Relaxed crystal structures

MgSc4ZrN6 (C2/m), relaxed in r2SCAN:
{"group": "C2/m", "cell": {"a": 5.523, "b": 9.543, "c": 5.514, "beta": 109.77}, "sites": [["Mg", "2a", 0, 0, 0], ["Sc", "4g", 0, 0.3314, 0], ["Sc", "4h", 0, 0.1656, 0.5], ["Zr", "2d", 0, 0.5, 0.5], ["N", "4i", 0.256, 0, 0.7432], ["N", "8j", 0.2445, 0.332, 0.7472]]}

CaLu4ZrN6 (C2/m), relaxed in r2SCAN:
{"group": "C2/m", "cell": {"a": 5.828, "b": 10.03, "c": 5.814, "beta": 109.54}, "sites": [["Ca", "2a", 0, 0, 0], ["Lu", "4g", 0, 0.3331, 0], ["Lu", "4h", 0, 0.166, 0.5], ["Zr", "2d", 0, 0.5, 0.5], ["N", "4i", 0.267, 0, 0.7359], ["N", "8j", 0.236, 0.333, 0.7401]]}

MgAl2ZrN4 (R-3m), relaxed in r2SCAN:
{"group": "R-3m", "cell": {"a": 3.16, "c": 31.043}, "sites": [["Zr", "3a", 0, 0, 0], ["Mg", "3b", 0, 0, 0.5], ["Al", "6c", 0, 0, 0.2382], ["N", "6c", 0, 0, 0.2956], ["N", "6c", 0, 0, 0.1216]]}

Li2CaZr2N4 (R-3m), relaxed in r2SCAN:
{"group": "R-3m", "cell": {"a": 3.296, "c": 33.071}, "sites": [["Ca", "3a", 0, 0, 0], ["Zr", "6c", 0, 0, 0.4182], ["N", "6c", 0, 0, 0.2851], ["N", "6c", 0, 0, 0.1212], ["Li", "6c", 0, 0, 0.1856]]}

Li2MgHfZrN4 (P21/m), relaxed in r2SCAN:
{"group": "P2_1/m", "cell": {"a": 5.589, "b": 3.226, "c": 10.721, "beta": 100.02}, "sites": [["Mg", "2e", 0.2484, 0.25, 0.0006], ["Zr", "2e", 0.6637, 0.25, 0.2409], ["Hf", "2e", 0.1639, 0.75, 0.2419], ["N", "2e", 0.9613, 0.25, 0.1272], ["N", "2e", 0.4565, 0.75, 0.1266], ["N", "2e", 0.3669, 0.25, 0.3565], ["N", "2e", 0.8708, 0.75, 0.3566], ["Li", "2e", 0.4367, 0.25, 0.5605], ["Li", "2e", 0.9369, 0.75, 0.5606]]}

Li6MgHf2Zr2N8 (R-3m), relaxed in r2SCAN:
{"group": "R-3m", "cell": {"a": 3.243, "c": 64.294}, "sites": [["Mg", "3a", 0, 0, 0], ["Hf", "6c", 0, 0, 0.3728], ["Zr", "6c", 0, 0, 0.4575], ["N", "6c", 0, 0, 0.3124], ["N", "6c", 0, 0, 0.0581], ["N", "6c", 0, 0, 0.2282], ["N", "6c", 0, 0, 0.1432], ["Li", "6c", 0, 0, 0.0916], ["Li", "6c", 0, 0, 0.2615], ["Li", "6c", 0, 0, 0.1766]]}

Li18CaMg2Hf6Zr6N24 (C2/m), relaxed in r2SCAN:
{"group": "C2/m", "cell": {"a": 5.637, "b": 9.764, "c": 21.671, "beta": 94.96}, "sites": [["Ca", "2a", 0, 0, 0], ["Mg", "4g", 0, 0.3333, 0], ["Hf", "4i", 0.3754, 0, 0.122], ["Hf", "8j", 0.3733, 0.3326, 0.122], ["Zr", "4i", 0.4579, 0, 0.3737], ["Zr", "8j", 0.4579, 0.3333, 0.3737], ["N", "4i", 0.6815, 0, 0.0667], ["N", "8j", 0.6927, 0.3296, 0.0667], ["N", "4i", 0.059, 0, 0.1773], ["N", "8j", 0.0591, 0.3333, 0.1774], ["N", "4i", 0.7725, 0, 0.3173], ["N", "8j", 0.7726, 0.3334, 0.3173], ["N", "4i", 0.1433, 0, 0.4301], ["N", "8j", 0.1433, 0.3333, 0.4301], ["Li", "4i", 0.7395, 0, 0.2181], ["Li", "8j", 0.7392, 0.3338, 0.2181], ["Li", "4i", 0.0924, 0, 0.2768], ["Li", "8j", 0.0927, 0.3332, 0.2768], ["Li", "4i", 0.1768, 0, 0.5294], ["Li", "8j", 0.1768, 0.3334, 0.5294]]}

Li18CaMg2Hf6Zr6N24 (P-3m1), relaxed in r2SCAN:
{"group": "P-3m1", "cell": {"a": 3.253, "c": 64.73}, "sites": [["Ca", "1a", 0, 0, 0], ["N", "2d", "2/3", "1/3", 0.0247], ["Zr", "2d", "1/3", "2/3", 0.0436], ["N", "2c", 0, 0, 0.0623], ["Li", "2d", "2/3", "1/3", 0.0758], ["Li", "2c", 0, 0, 0.0955], ["N", "2d", "2/3", "1/3", 0.109], ["Zr", "2d", "1/3", "2/3", 0.1278], ["N", "2c", 0, 0, 0.1467], ["Li", "2d", "2/3", "1/3", 0.1602], ["Li", "2c", 0, 0, 0.1798], ["N", "2d", "2/3", "1/3", 0.1933], ["Zr", "2d", "1/3", "2/3", 0.2122], ["N", "2c", 0, 0, 0.231], ["Li", "2d", "2/3", "1/3", 0.2445], ["Li", "2c", 0, 0, 0.2642], ["N", "2d", "2/3", "1/3", 0.2777], ["Hf", "2d", "1/3", "2/3", 0.2962], ["N", "2c", 0, 0, 0.3146], ["Mg", "2d", "2/3", "1/3", 0.3354], ["N", "2d", "1/3", "2/3", 0.3561], ["Hf", "2c", 0, 0, 0.3745], ["N", "2d", "2/3", "1/3", 0.393], ["Li", "2d", "1/3", "2/3", 0.4066], ["Li", "2d", "2/3", "1/3", 0.4261], ["N", "2d", "1/3", "2/3", 0.4397], ["Hf", "2c", 0, 0, 0.4581], ["N", "2d", "2/3", "1/3", 0.4766], ["Li", "2d", "1/3", "2/3", 0.4902]]}

Li18CaMg2Hf6Zr6N24 (C2/m), relaxed in r2SCAN:
{"group": "C2/m", "cell": {"a": 5.661, "b": 9.805, "c": 21.995, "beta": 94.91}, "sites": [["Ca", "2a", 0, 0, 0], ["Li", "4g", 0, 0.3355, 0], ["Hf", "4i", 0.3749, 0, 0.1197], ["Hf", "8j", 0.3731, 0.3309, 0.1195], ["Zr", "4i", 0.4588, 0, 0.3759], ["Zr", "8j", 0.4586, 0.3334, 0.3757], ["N", "4i", 0.6942, 0, 0.0726], ["N", "8j", 0.69, 0.3349, 0.0728], ["N", "4i", 0.0593, 0, 0.1822], ["N", "8j", 0.0622, 0.3346, 0.1815], ["N", "4i", 0.7727, 0, 0.3183], ["N", "8j", 0.7741, 0.3332, 0.3215], ["N", "4i", 0.1431, 0, 0.4311], ["N", "8j", 0.144, 0.3336, 0.4312], ["Mg", "4i", 0.7424, 0, 0.221], ["Li", "8j", 0.7378, 0.3339, 0.2144], ["Li", "4i", 0.1211, 0, 0.2795], ["Li", "8j", 0.0799, 0.3201, 0.2794], ["Li", "4i", 0.1764, 0, 0.5288], ["Li", "8j", 0.1765, 0.3333, 0.5289]]}
